Relaxed structures from a DFT study of Si substituting for Mo at the coincidence interface of tetragonal MoSi2(110) with two sheets of graphene

They can include metastable forms and reference structures, such as a clean host or a free molecule. Learned potentials proposed many of the starting structures, and made any amorphous part.

A periodic cell (Mo26Si55), relaxed in r2SCAN+rVV10:
81
Lattice="9.5909 0 0 0 9.5909 0 4.7955 4.7955 11.7096" pbc="T T T"
Mo 3.18 0.004 0
Si 0.26 0.263 0.002
Mo 0 3.183 0.002
Mo 3.211 3.214 0.001
Mo 6.377 3.2 0.001
Mo 9.578 6.348 0
Mo 3.197 6.38 0.001
Mo 6.373 6.376 0.001
Mo 6.345 9.581 0.001
Si 4.791 1.611 1.301
Si 7.927 1.613 1.281
Si 1.699 1.703 1.342
Si 1.608 4.795 1.301
Si 4.8 4.802 1.3
Si 7.968 4.788 1.297
Si 1.609 7.932 1.28
Si 4.784 7.971 1.297
Si 7.968 7.972 1.259
Si 3.219 3.223 2.641
Si 6.384 3.2 2.626
Si 9.582 3.21 2.62
Si 3.196 6.387 2.625
Si 6.394 6.398 2.618
Si 9.577 6.375 2.613
Si 3.207 9.585 2.619
Si 6.371 9.581 2.614
Si 9.592 9.595 2.605
Mo 1.604 1.607 3.895
Mo 7.986 1.592 3.882
Mo 4.794 4.798 3.917
Mo 7.986 4.79 3.908
Mo 11.187 4.794 3.911
Mo 1.589 7.989 3.881
Mo 4.786 7.989 3.908
Mo 7.989 7.992 3.881
Mo 4.79 11.191 3.911
Si 3.191 3.195 5.208
Si 6.392 3.191 5.202
Si 9.586 3.193 5.189
Si 3.188 6.395 5.201
Si 6.395 6.399 5.196
Si 9.587 6.393 5.186
Si 3.191 9.589 5.189
Si 6.391 9.589 5.185
Si 9.591 9.594 5.182
Si 4.795 4.798 6.529
Si 7.986 4.794 6.522
Si 11.186 4.794 6.526
Si 4.791 7.989 6.522
Si 7.988 7.99 6.503
Si 11.188 7.987 6.51
Si 4.791 11.189 6.526
Si 7.984 11.191 6.51
Si 11.192 11.194 6.515
Mo 6.399 6.402 7.816
Mo 9.586 6.395 7.8
Mo 12.782 6.388 7.83
Mo 6.392 9.589 7.8
Mo 9.59 9.593 7.795
Mo 12.782 9.585 7.803
Mo 6.384 12.785 7.829
Mo 9.582 12.785 7.803
Mo 12.784 12.787 7.83
Si 4.795 4.799 9.106
Si 8.002 4.789 9.091
Si 11.167 4.785 9.098
Si 4.786 8.005 9.092
Si 8.015 8.018 9.07
Si 11.18 7.995 9.086
Si 4.782 11.17 9.098
Si 7.992 11.182 9.085
Si 11.19 11.193 9.093
Si 9.587 6.406 10.41
Si 12.724 6.407 10.431
Si 6.495 6.497 10.37
Si 6.403 9.589 10.41
Si 9.595 9.598 10.411
Si 12.764 9.582 10.414
Si 6.405 12.726 10.43
Si 9.58 12.767 10.414
Si 12.765 12.767 10.452

A periodic cell (C52Mo23Si49), relaxed in r2SCAN+rVV10 with the first 38 atoms held:
124
Lattice="9.0194 0 0 4.4882 7.8234 0 0.1431 -0.2157 21.3268" pbc="T T T"
C 0.229 -0.022 15.705
C 7.858 0.377 15.692
C 2.656 0.578 15.69
C 1.267 0.98 15.689
C 5.082 1.182 15.696
C 3.694 1.58 15.695
C 7.508 1.781 15.691
C 6.119 2.185 15.692
C 9.935 2.381 15.688
C 8.547 2.784 15.687
C 3.344 2.985 15.715
C 10.973 3.387 15.701
C 5.771 3.59 15.687
C 4.384 3.991 15.701
C 8.198 4.189 15.678
C 6.811 4.592 15.677
C 10.623 4.79 15.678
C 9.237 5.19 15.684
C 4.03 5.392 15.701
C 11.661 5.792 15.689
C 6.461 5.994 15.694
C 5.07 6.396 15.718
C 8.884 6.595 15.711
C 7.495 6.999 15.694
C 11.312 7.197 15.695
C 9.923 7.601 15.713
Si 2.821 0.325 19.046
Si 11.767 5.507 19.044
Si 7.336 0.313 19.058
Si 5.017 1.593 19.059
Si 9.534 1.587 19.059
Mo 2.789 2.919 19.106
Mo 7.305 2.905 19.115
Si 5.071 4.234 19.056
Si 9.578 4.234 19.067
Si 7.263 5.503 19.064
Mo 5.035 6.819 19.105
Mo 9.533 6.828 19.109
Si 2.658 0.526 2.21
Si 7.17 0.525 2.221
Si 4.897 1.823 2.21
Si 9.405 1.823 2.222
Mo 2.644 3.132 2.234
Mo 7.157 3.131 2.23
Si 4.903 4.44 2.222
Si 9.415 4.439 2.224
Si 7.141 5.733 2.223
Si 11.649 5.734 2.223
Mo 4.888 7.04 2.23
Mo 9.4 7.041 2.233
Mo 3.777 1.176 4.474
Mo 8.287 1.176 4.489
Si 1.523 2.486 4.478
Si 6.047 2.49 4.453
Si 3.763 3.783 4.479
Si 8.273 3.779 4.484
Mo 6.022 5.087 4.491
Mo 10.531 5.088 4.507
Si 3.771 6.396 4.484
Si 8.28 6.392 4.48
Si 5.996 7.685 4.454
Si 10.521 7.689 4.479
Si 2.639 0.518 6.647
Si 4.916 1.837 6.645
Mo 2.656 3.113 6.749
Mo 7.136 3.123 6.726
Mo 4.907 7.056 6.728
Si 7.178 0.526 6.769
Si 9.395 1.829 6.768
Si 9.413 4.442 6.757
Si 4.904 4.452 6.768
Si 7.138 5.727 6.769
Si 11.649 5.737 6.758
Mo 9.387 7.065 6.751
Si 3.779 1.181 8.779
Mo 8.289 1.182 8.915
Mo 6.016 5.09 8.914
Mo 10.53 5.089 8.89
Si 6.113 2.528 9.011
Si 10.498 2.583 9.041
Si 8.253 3.773 9.028
Si 3.707 3.87 9.041
Si 8.332 6.31 9.042
Si 12.805 6.411 9.03
Si 10.561 7.6 9.044
Si 5.929 7.65 9.017
C 4.071 0.008 12.41
C 2.683 0.411 12.403
C 6.498 0.608 12.416
C 5.109 1.01 12.411
C 8.926 1.211 12.402
C 7.535 1.613 12.411
C 2.334 1.815 12.402
C 9.964 2.216 12.403
C 4.761 2.414 12.408
C 3.373 2.817 12.406
C 7.186 3.016 12.419
C 5.8 3.417 12.413
C 9.612 3.619 12.404
C 8.224 4.019 12.41
C 3.022 4.221 12.408
C 10.652 4.622 12.401
C 5.447 4.821 12.396
C 4.058 5.224 12.408
C 7.873 5.425 12.411
C 6.486 5.827 12.4
C 10.299 6.027 12.412
C 8.91 6.427 12.418
C 12.726 6.628 12.411
C 11.337 7.029 12.418
C 6.132 7.231 12.407
C 4.745 7.631 12.412
Mo 3.92 0.959 21.314
Mo 8.432 0.955 21.317
Si 1.679 2.272 21.269
Si 6.191 2.27 21.268
Si 3.898 3.558 21.269
Si 8.409 3.555 21.271
Mo 6.165 4.869 21.318
Mo 10.676 4.87 21.316
Si 3.922 6.181 21.266
Si 8.432 6.183 21.271
Si 6.141 7.466 21.265
Si 10.652 7.466 21.269

A periodic cell (C52Mo23Si49), relaxed in r2SCAN+rVV10 with the first 38 atoms held:
124
Lattice="9.0194 0 0 4.4882 7.8234 0 0.1431 -0.2157 21.3268" pbc="T T T"
C 0.229 -0.022 15.705
C 7.858 0.377 15.692
C 2.656 0.578 15.69
C 1.267 0.98 15.689
C 5.082 1.182 15.696
C 3.694 1.58 15.695
C 7.508 1.781 15.691
C 6.119 2.185 15.692
C 9.935 2.381 15.688
C 8.547 2.784 15.687
C 3.344 2.985 15.715
C 10.973 3.387 15.701
C 5.771 3.59 15.687
C 4.384 3.991 15.701
C 8.198 4.189 15.678
C 6.811 4.592 15.677
C 10.623 4.79 15.678
C 9.237 5.19 15.684
C 4.03 5.392 15.701
C 11.661 5.792 15.689
C 6.461 5.994 15.694
C 5.07 6.396 15.718
C 8.884 6.595 15.711
C 7.495 6.999 15.694
C 11.312 7.197 15.695
C 9.923 7.601 15.713
Si 2.821 0.325 19.046
Si 11.767 5.507 19.044
Si 7.336 0.313 19.058
Si 5.017 1.593 19.059
Si 9.534 1.587 19.059
Mo 2.789 2.919 19.106
Mo 7.305 2.905 19.115
Si 5.071 4.234 19.056
Si 9.578 4.234 19.067
Si 7.263 5.503 19.064
Mo 5.035 6.819 19.105
Mo 9.533 6.828 19.109
Si 2.657 0.518 2.219
Si 7.166 0.518 2.207
Si 4.893 1.816 2.219
Si 9.405 1.814 2.208
Mo 2.644 3.124 2.227
Mo 7.152 3.124 2.231
Si 4.902 4.431 2.221
Si 9.411 4.432 2.22
Si 7.137 5.725 2.222
Si 11.648 5.725 2.22
Mo 4.888 7.032 2.231
Mo 9.394 7.033 2.226
Si 10.503 7.673 4.45
Mo 3.775 1.164 4.485
Mo 8.284 1.165 4.47
Si 1.533 2.479 4.45
Si 6.03 2.474 4.476
Si 3.759 3.767 4.48
Si 8.27 3.771 4.477
Mo 6.018 5.075 4.503
Mo 10.528 5.075 4.486
Si 3.767 6.38 4.474
Si 8.277 6.384 4.479
Si 6.007 7.678 4.474
Si 7.146 0.502 6.643
Si 9.42 1.82 6.644
Mo 2.621 3.107 6.721
Mo 7.162 3.097 6.748
Mo 4.872 7.049 6.742
Mo 9.413 7.038 6.719
Si 2.663 0.51 6.76
Si 4.882 1.812 6.762
Si 4.898 4.427 6.75
Si 9.409 4.436 6.766
Si 7.134 5.721 6.751
Si 11.644 5.712 6.763
Si 8.268 1.181 8.779
Mo 3.772 1.155 8.902
Mo 6.009 5.077 8.88
Mo 10.528 5.071 8.912
Si 1.599 2.512 9.011
Si 5.975 2.566 9.038
Si 3.739 3.753 9.013
Si 8.205 3.856 9.049
Si 3.819 6.296 9.037
Si 8.291 6.39 9.014
Si 6.048 7.585 9.03
Si 10.437 7.633 9.003
C 0.34 0.036 12.424
C 4.156 0.236 12.431
C 2.766 0.638 12.431
C 6.582 0.837 12.429
C 5.193 1.239 12.437
C 9.009 1.439 12.425
C 7.62 1.84 12.433
C 2.417 2.042 12.433
C 10.047 2.442 12.425
C 4.844 2.642 12.441
C 3.456 3.044 12.435
C 7.27 3.243 12.441
C 5.882 3.644 12.435
C 9.695 3.846 12.421
C 8.307 4.246 12.43
C 3.105 4.447 12.417
C 10.733 4.849 12.406
C 5.53 5.049 12.413
C 4.141 5.451 12.419
C 7.957 5.652 12.424
C 6.568 6.054 12.415
C 10.382 6.255 12.418
C 8.994 6.655 12.429
C 12.809 6.855 12.417
C 11.42 7.257 12.422
C 6.216 7.458 12.424
Mo 3.919 0.955 21.314
Mo 8.43 0.951 21.314
Si 1.679 2.268 21.265
Si 6.187 2.266 21.269
Si 3.898 3.553 21.267
Si 8.407 3.552 21.272
Mo 6.164 4.865 21.316
Mo 10.674 4.865 21.315
Si 3.921 6.177 21.266
Si 8.429 6.179 21.268
Si 6.142 7.462 21.267
Si 10.648 7.463 21.266

A periodic cell (C52Mo23Si49), relaxed in r2SCAN+rVV10 with the first 38 atoms held:
124
Lattice="9.0194 0 0 4.4882 7.8234 0 0.1431 -0.2157 21.3268" pbc="T T T"
C 0.229 -0.022 15.705
C 7.858 0.377 15.692
C 2.656 0.578 15.69
C 1.267 0.98 15.689
C 5.082 1.182 15.696
C 3.694 1.58 15.695
C 7.508 1.781 15.691
C 6.119 2.185 15.692
C 9.935 2.381 15.688
C 8.547 2.784 15.687
C 3.344 2.985 15.715
C 10.973 3.387 15.701
C 5.771 3.59 15.687
C 4.384 3.991 15.701
C 8.198 4.189 15.678
C 6.811 4.592 15.677
C 10.623 4.79 15.678
C 9.237 5.19 15.684
C 4.03 5.392 15.701
C 11.661 5.792 15.689
C 6.461 5.994 15.694
C 5.07 6.396 15.718
C 8.884 6.595 15.711
C 7.495 6.999 15.694
C 11.312 7.197 15.695
C 9.923 7.601 15.713
Si 2.821 0.325 19.046
Si 11.767 5.507 19.044
Si 7.336 0.313 19.058
Si 5.017 1.593 19.059
Si 9.534 1.587 19.059
Mo 2.789 2.919 19.106
Mo 7.305 2.905 19.115
Si 5.071 4.234 19.056
Si 9.578 4.234 19.067
Si 7.263 5.503 19.064
Mo 5.035 6.819 19.105
Mo 9.533 6.828 19.109
Si 2.666 0.521 2.219
Si 7.178 0.52 2.221
Si 4.904 1.814 2.218
Si 9.413 1.814 2.221
Mo 2.651 3.122 2.227
Mo 7.164 3.121 2.231
Si 4.91 4.431 2.209
Si 9.422 4.431 2.22
Si 7.149 5.727 2.209
Si 11.657 5.728 2.219
Mo 4.896 7.036 2.231
Mo 9.408 7.036 2.226
Si 3.764 3.763 4.45
Mo 3.789 1.165 4.485
Mo 8.298 1.165 4.503
Si 1.538 2.473 4.479
Si 6.047 2.469 4.475
Si 8.288 3.767 4.475
Mo 6.033 5.077 4.471
Mo 10.543 5.077 4.486
Si 3.778 6.386 4.476
Si 8.302 6.391 4.451
Si 6.018 7.684 4.476
Si 10.528 7.68 4.48
Si 4.899 4.417 6.643
Si 7.172 5.732 6.647
Mo 2.678 3.13 6.72
Mo 7.158 3.139 6.743
Mo 4.914 7.012 6.747
Mo 9.395 7.018 6.723
Si 2.676 0.525 6.761
Si 7.184 0.516 6.752
Si 4.91 1.8 6.76
Si 9.42 1.812 6.75
Si 9.438 4.424 6.763
Si 11.656 5.726 6.767
Si 6.032 5.072 8.783
Mo 3.8 1.157 8.902
Mo 8.307 1.17 8.881
Mo 10.55 5.07 8.912
Si 1.48 -0.056 9.036
Si 6.109 2.381 9.028
Si 1.564 2.479 9.016
Si 3.703 3.718 9.005
Si 8.338 3.675 9.034
Si 8.376 6.423 9.012
Si 10.521 7.665 9.016
Si 12.765 6.478 9.052
C 9.057 0.001 12.429
C 3.852 0.202 12.422
C 2.463 0.604 12.426
C 6.279 0.803 12.424
C 4.89 1.206 12.427
C 8.706 1.404 12.409
C 7.316 1.807 12.42
C 2.114 2.009 12.427
C 9.745 2.409 12.412
C 4.54 2.609 12.441
C 3.153 3.011 12.441
C 6.966 3.21 12.427
C 5.579 3.613 12.432
C 9.393 3.812 12.409
C 8.004 4.212 12.413
C 2.803 4.414 12.428
C 10.432 4.815 12.404
C 5.228 5.016 12.427
C 3.84 5.418 12.431
C 7.654 5.617 12.413
C 6.266 6.019 12.42
C 10.08 6.221 12.413
C 8.691 6.621 12.419
C 12.508 6.821 12.429
C 11.118 7.224 12.424
C 5.914 7.424 12.426
Mo 3.924 0.955 21.314
Mo 8.436 0.952 21.315
Si 1.682 2.267 21.267
Si 6.193 2.265 21.27
Si 3.901 3.553 21.265
Si 8.413 3.551 21.271
Mo 6.169 4.865 21.315
Mo 10.68 4.866 21.315
Si 3.926 6.179 21.266
Si 8.437 6.181 21.268
Si 6.146 7.464 21.266
Si 10.656 7.464 21.267

A periodic cell (C52Mo23Si49), relaxed in r2SCAN+rVV10 with the first 38 atoms held:
124
Lattice="9.0194 0 0 4.4882 7.8234 0 0.1431 -0.2157 21.3268" pbc="T T T"
C 0.229 -0.022 15.705
C 7.858 0.377 15.692
C 2.656 0.578 15.69
C 1.267 0.98 15.689
C 5.082 1.182 15.696
C 3.694 1.58 15.695
C 7.508 1.781 15.691
C 6.119 2.185 15.692
C 9.935 2.381 15.688
C 8.547 2.784 15.687
C 3.344 2.985 15.715
C 10.973 3.387 15.701
C 5.771 3.59 15.687
C 4.384 3.991 15.701
C 8.198 4.189 15.678
C 6.811 4.592 15.677
C 10.623 4.79 15.678
C 9.237 5.19 15.684
C 4.03 5.392 15.701
C 11.661 5.792 15.689
C 6.461 5.994 15.694
C 5.07 6.396 15.718
C 8.884 6.595 15.711
C 7.495 6.999 15.694
C 11.312 7.197 15.695
C 9.923 7.601 15.713
Si 2.821 0.325 19.046
Si 11.767 5.507 19.044
Si 7.336 0.313 19.058
Si 5.017 1.593 19.059
Si 9.534 1.587 19.059
Mo 2.789 2.919 19.106
Mo 7.305 2.905 19.115
Si 5.071 4.234 19.056
Si 9.578 4.234 19.067
Si 7.263 5.503 19.064
Mo 5.035 6.819 19.105
Mo 9.533 6.828 19.109
Si 2.662 0.521 2.223
Si 7.17 0.521 2.222
Si 4.896 1.815 2.223
Si 9.408 1.814 2.222
Mo 2.647 3.122 2.234
Mo 7.154 3.122 2.229
Si 4.906 4.431 2.222
Si 9.414 4.431 2.21
Si 7.141 5.728 2.222
Si 11.653 5.728 2.21
Mo 4.893 7.036 2.229
Mo 9.399 7.037 2.233
Mo 3.78 1.166 4.507
Mo 8.29 1.166 4.49
Si 1.529 2.47 4.478
Si 6.039 2.474 4.483
Si 3.769 3.768 4.478
Si 8.264 3.763 4.454
Mo 6.024 5.077 4.489
Mo 10.534 5.078 4.474
Si 3.784 6.392 4.454
Si 8.279 6.388 4.478
Si 6.009 7.681 4.483
Si 10.519 7.685 4.479
Si 9.396 4.417 6.646
Si 11.672 5.736 6.647
Mo 2.636 3.141 6.749
Mo 7.176 3.131 6.726
Mo 4.873 7.021 6.728
Mo 9.413 7.012 6.749
Si 2.662 0.517 6.758
Si 7.173 0.527 6.768
Si 4.898 1.812 6.757
Si 9.407 1.802 6.768
Si 4.916 4.425 6.769
Si 7.133 5.727 6.769
Si 10.535 5.07 8.781
Mo 3.781 1.163 8.89
Mo 8.293 1.163 8.915
Mo 6.024 5.072 8.916
Si 5.979 -0.057 9.04
Si 1.585 2.382 9.04
Si 6.058 2.48 9.029
Si 3.814 3.671 9.04
Si 8.199 3.724 9.012
Si 3.852 6.425 9.015
Si 8.239 6.476 9.042
Si 5.994 7.666 9.031
C 5.386 -0.066 12.413
C 3.997 0.334 12.408
C 7.81 0.534 12.396
C 6.422 0.936 12.408
C 1.218 1.138 12.405
C 8.849 1.54 12.393
C 3.644 1.739 12.402
C 2.255 2.14 12.407
C 6.072 2.341 12.409
C 4.683 2.742 12.406
C 8.496 2.944 12.408
C 7.11 3.345 12.415
C 10.923 3.544 12.403
C 9.535 3.947 12.402
C 4.331 4.145 12.403
C 2.942 4.546 12.4
C 6.76 4.748 12.405
C 5.369 5.149 12.4
C 9.187 5.351 12.405
C 7.797 5.753 12.409
C 11.613 5.95 12.401
C 10.225 6.353 12.406
C 5.019 6.553 12.411
C 12.652 6.953 12.405
C 7.447 7.155 12.412
C 6.058 7.557 12.408
Mo 3.921 0.956 21.315
Mo 8.433 0.952 21.317
Si 1.681 2.267 21.269
Si 6.189 2.265 21.269
Si 3.9 3.553 21.269
Si 8.408 3.551 21.27
Mo 6.166 4.865 21.318
Mo 10.677 4.866 21.315
Si 3.925 6.179 21.264
Si 8.432 6.181 21.271
Si 6.144 7.464 21.266
Si 10.651 7.465 21.269

A periodic cell (C52Mo24Si48), relaxed in r2SCAN+rVV10 with the first 38 atoms held:
124
Lattice="9.0194 0 0 4.4882 7.8234 0 0.1431 -0.2157 21.3268" pbc="T T T"
C 0.229 -0.022 15.705
C 7.858 0.377 15.692
C 2.656 0.578 15.69
C 1.267 0.98 15.689
C 5.082 1.182 15.696
C 3.694 1.58 15.695
C 7.508 1.781 15.691
C 6.119 2.185 15.692
C 9.935 2.381 15.688
C 8.547 2.784 15.687
C 3.344 2.985 15.715
C 10.973 3.387 15.701
C 5.771 3.59 15.687
C 4.384 3.991 15.701
C 8.198 4.189 15.678
C 6.811 4.592 15.677
C 10.623 4.79 15.678
C 9.237 5.19 15.684
C 4.03 5.392 15.701
C 11.661 5.792 15.689
C 6.461 5.994 15.694
C 5.07 6.396 15.718
C 8.884 6.595 15.711
C 7.495 6.999 15.694
C 11.312 7.197 15.695
C 9.923 7.601 15.713
Si 2.821 0.325 19.046
Si 11.767 5.507 19.044
Si 7.336 0.313 19.058
Si 5.017 1.593 19.059
Si 9.534 1.587 19.059
Mo 2.789 2.919 19.106
Mo 7.305 2.905 19.115
Si 5.071 4.234 19.056
Si 9.578 4.234 19.067
Si 7.263 5.503 19.064
Mo 5.035 6.819 19.105
Mo 9.533 6.828 19.109
Si 2.66 0.522 2.231
Si 7.17 0.521 2.23
Si 4.897 1.817 2.231
Si 9.408 1.817 2.231
Mo 2.646 3.126 2.229
Mo 7.156 3.124 2.23
Si 4.904 4.433 2.231
Si 9.415 4.433 2.231
Si 7.142 5.729 2.231
Si 11.652 5.729 2.231
Mo 4.891 7.036 2.23
Mo 9.4 7.037 2.229
Mo 3.78 1.168 4.488
Mo 8.29 1.168 4.489
Si 1.528 2.476 4.487
Si 6.037 2.476 4.488
Si 3.766 3.772 4.488
Si 8.275 3.772 4.488
Mo 6.024 5.079 4.489
Mo 10.533 5.08 4.488
Si 3.773 6.387 4.488
Si 8.282 6.388 4.488
Si 6.01 7.683 4.488
Si 10.519 7.684 4.488
Mo 2.647 3.123 6.729
Mo 7.156 3.123 6.731
Mo 4.893 7.033 6.732
Mo 9.4 7.037 6.73
Si 2.67 0.525 6.772
Si 7.18 0.525 6.769
Si 4.89 1.81 6.772
Si 9.401 1.809 6.768
Si 4.914 4.435 6.77
Si 9.423 4.436 6.767
Si 7.134 5.721 6.77
Si 11.643 5.723 6.768
Mo 3.779 1.169 8.939
Mo 8.296 1.164 8.935
Mo 6.024 5.073 8.938
Mo 10.53 5.084 8.928
Si 1.549 2.486 8.983
Si 6.063 2.483 9.002
Si 3.744 3.756 8.988
Si 8.255 3.759 8.982
Si 3.794 6.397 8.987
Si 8.299 6.402 8.987
Si 5.992 7.667 9.002
Si 10.5 7.677 8.986
C 7.864 0.489 12.348
C 8.902 1.495 12.348
C 3.698 1.694 12.349
C 5.423 5.104 12.347
C 5.441 -0.111 12.371
C 4.05 0.289 12.356
C 6.475 0.892 12.367
C 1.272 1.091 12.367
C 2.307 2.095 12.368
C 6.126 2.297 12.372
C 4.737 2.697 12.363
C 8.55 2.9 12.373
C 7.163 3.299 12.377
C 10.976 3.498 12.382
C 9.589 3.901 12.379
C 4.384 4.099 12.363
C 2.996 4.499 12.375
C 6.814 4.703 12.355
C 9.24 5.306 12.374
C 7.852 5.708 12.368
C 11.668 5.905 12.372
C 10.279 6.309 12.373
C 5.073 6.509 12.369
C 12.705 6.907 12.367
C 7.5 7.11 12.37
C 6.111 7.512 12.371
Mo 3.921 0.957 21.313
Mo 8.433 0.953 21.314
Si 1.68 2.268 21.275
Si 6.19 2.266 21.277
Si 3.9 3.555 21.275
Si 8.409 3.553 21.279
Mo 6.166 4.866 21.316
Mo 10.677 4.867 21.314
Si 3.923 6.179 21.273
Si 8.432 6.181 21.277
Si 6.144 7.465 21.274
Si 10.652 7.465 21.275

A periodic cell (C52Mo24Si48), relaxed in r2SCAN+rVV10 with the first 38 atoms held:
124
Lattice="9.0194 0 0 4.4882 7.8234 0 0.1431 -0.2157 21.3268" pbc="T T T"
C 0.229 -0.022 15.705
C 7.858 0.377 15.692
C 2.656 0.578 15.69
C 1.267 0.98 15.689
C 5.082 1.182 15.696
C 3.694 1.58 15.695
C 7.508 1.781 15.691
C 6.119 2.185 15.692
C 9.935 2.381 15.688
C 8.547 2.784 15.687
C 3.344 2.985 15.715
C 10.973 3.387 15.701
C 5.771 3.59 15.687
C 4.384 3.991 15.701
C 8.198 4.189 15.678
C 6.811 4.592 15.677
C 10.623 4.79 15.678
C 9.237 5.19 15.684
C 4.03 5.392 15.701
C 11.661 5.792 15.689
C 6.461 5.994 15.694
C 5.07 6.396 15.718
C 8.884 6.595 15.711
C 7.495 6.999 15.694
C 11.312 7.197 15.695
C 9.923 7.601 15.713
Si 2.821 0.325 19.046
Si 11.767 5.507 19.044
Si 7.336 0.313 19.058
Si 5.017 1.593 19.059
Si 9.534 1.587 19.059
Mo 2.789 2.919 19.106
Mo 7.305 2.905 19.115
Si 5.071 4.234 19.056
Si 9.578 4.234 19.067
Si 7.263 5.503 19.064
Mo 5.035 6.819 19.105
Mo 9.533 6.828 19.109
Si 2.659 0.523 2.23
Si 7.17 0.523 2.231
Si 4.897 1.819 2.23
Si 9.407 1.819 2.231
Mo 2.646 3.127 2.229
Mo 7.156 3.127 2.23
Si 4.904 4.435 2.231
Si 9.414 4.435 2.231
Si 7.141 5.731 2.232
Si 11.651 5.731 2.231
Mo 4.89 7.038 2.23
Mo 9.399 7.039 2.229
Mo 3.779 1.17 4.488
Mo 8.288 1.171 4.488
Si 1.527 2.478 4.488
Si 6.037 2.479 4.488
Si 3.764 3.774 4.488
Si 8.275 3.775 4.489
Mo 6.023 5.082 4.489
Mo 10.533 5.082 4.489
Si 3.771 6.391 4.488
Si 8.281 6.39 4.489
Si 6.008 7.686 4.488
Si 10.519 7.686 4.488
Mo 2.646 3.126 6.73
Mo 7.156 3.127 6.731
Mo 4.889 7.04 6.732
Mo 9.401 7.036 6.731
Si 2.669 0.526 6.768
Si 7.179 0.528 6.77
Si 4.889 1.812 6.767
Si 9.399 1.815 6.77
Si 4.911 4.44 6.769
Si 9.423 4.439 6.772
Si 7.132 5.724 6.77
Si 11.643 5.725 6.772
Mo 3.783 1.16 8.929
Mo 8.29 1.181 8.937
Mo 6.013 5.084 8.935
Mo 10.537 5.079 8.939
Si 1.552 2.493 8.99
Si 6.056 2.49 8.981
Si 3.744 3.759 8.985
Si 8.249 3.768 9
Si 3.789 6.408 9
Si 8.302 6.392 8.989
Si 5.987 7.674 8.989
Si 10.503 7.671 8.986
C 8.926 1.313 12.348
C 10.65 4.724 12.344
C 5.447 4.923 12.347
C 6.485 5.929 12.35
C 0.256 -0.092 12.366
C 4.07 0.109 12.37
C 2.681 0.513 12.367
C 6.497 0.709 12.373
C 5.109 1.112 12.376
C 7.535 1.714 12.36
C 2.333 1.918 12.373
C 9.965 2.318 12.36
C 4.76 2.517 12.383
C 3.373 2.92 12.382
C 7.186 3.118 12.379
C 5.799 3.518 12.373
C 9.611 3.72 12.357
C 8.223 4.12 12.371
C 3.022 4.322 12.365
C 4.057 5.327 12.365
C 7.874 5.526 12.367
C 10.298 6.129 12.359
C 8.908 6.528 12.373
C 12.725 6.729 12.371
C 11.336 7.131 12.374
C 6.132 7.333 12.364
Mo 3.92 0.958 21.313
Mo 8.432 0.954 21.314
Si 1.679 2.269 21.275
Si 6.189 2.267 21.277
Si 3.899 3.556 21.275
Si 8.409 3.554 21.279
Mo 6.166 4.867 21.316
Mo 10.676 4.868 21.314
Si 3.923 6.18 21.273
Si 8.431 6.182 21.277
Si 6.143 7.466 21.274
Si 10.652 7.466 21.275
